Relaxed crystal structures

Bi3AuSe2 (P-3m1), relaxed in r2SCAN+D4:
{"group": "P-3m1", "cell": {"a": 4.141, "c": 22.59}, "sites": [["Bi", "2c", 0, 0, 0.1315], ["Bi", "2d", "1/3", "2/3", 0.3061], ["Bi", "2d", "1/3", "2/3", 0.5546], ["Au", "2c", 0, 0, 0.3764], ["Se", "2d", "1/3", "2/3", 0.062], ["Se", "2d", "1/3", "2/3", 0.7836]]}

NbSe2 (P-3m1), relaxed in r2SCAN+D4:
{"group": "P-3m1", "cell": {"a": 3.478, "c": 26.62}, "sites": [["Se", "2c", 0, 0, 0.3038], ["Se", "2c", 0, 0, 0.429], ["Se", "2d", "1/3", "2/3", 0.0605], ["Se", "2d", "1/3", "2/3", 0.1857], ["Nb", "2d", "1/3", "2/3", 0.8768], ["Nb", "2d", "1/3", "2/3", 0.6337]]}

TaSe2 (P-3m1), relaxed in r2SCAN+D4:
{"group": "P-3m1", "cell": {"a": 3.461, "c": 26.767}, "sites": [["Se", "2c", 0, 0, 0.3048], ["Se", "2c", 0, 0, 0.4292], ["Se", "2d", "1/3", "2/3", 0.0606], ["Se", "2d", "1/3", "2/3", 0.1849], ["Ta", "2d", "1/3", "2/3", 0.8771], ["Ta", "2d", "1/3", "2/3", 0.6331]]}

TiTe2 (P-3m1), relaxed in r2SCAN+D4:
{"group": "P-3m1", "cell": {"a": 3.777, "c": 27.457}, "sites": [["Ti", "2c", 0, 0, 0.1226], ["Te", "2c", 0, 0, 0.3111], ["Te", "2d", "1/3", "2/3", 0.0607], ["Te", "2d", "1/3", "2/3", 0.8151], ["Ti", "2d", "1/3", "2/3", 0.3731], ["Te", "2d", "1/3", "2/3", 0.5646]]}

NbSe2 (P-3m1), relaxed in r2SCAN+D4:
{"group": "P-3m1", "cell": {"a": 3.494, "c": 25.659}, "sites": [["Nb", "2c", 0, 0, 0.123], ["Se", "2c", 0, 0, 0.3093], ["Se", "2d", "1/3", "2/3", 0.059], ["Se", "2d", "1/3", "2/3", 0.8128], ["Nb", "2d", "1/3", "2/3", 0.3733], ["Se", "2d", "1/3", "2/3", 0.5625]]}

RhTe (P-3m1), relaxed in r2SCAN+D4:
{"group": "P-3m1", "cell": {"a": 4.122, "c": 20.07}, "sites": [["Rh", "2c", 0, 0, 0.1263], ["Te", "2c", 0, 0, 0.2552], ["Te", "2d", "1/3", "2/3", 0.0803], ["Rh", "2d", "1/3", "2/3", 0.2101], ["Te", "2d", "1/3", "2/3", 0.4126], ["Rh", "2d", "1/3", "2/3", 0.5418]]}

TaNbTe4 (P-3m1), relaxed in r2SCAN+D4:
{"group": "P-3m1", "cell": {"a": 3.703, "c": 27.945}, "sites": [["Nb", "2c", 0, 0, 0.1242], ["Ta", "2c", 0, 0, 0.3742], ["Te", "2d", "1/3", "2/3", 0.0595], ["Te", "2d", "1/3", "2/3", 0.8109], ["Te", "2d", "1/3", "2/3", 0.31], ["Te", "2d", "1/3", "2/3", 0.5615]]}
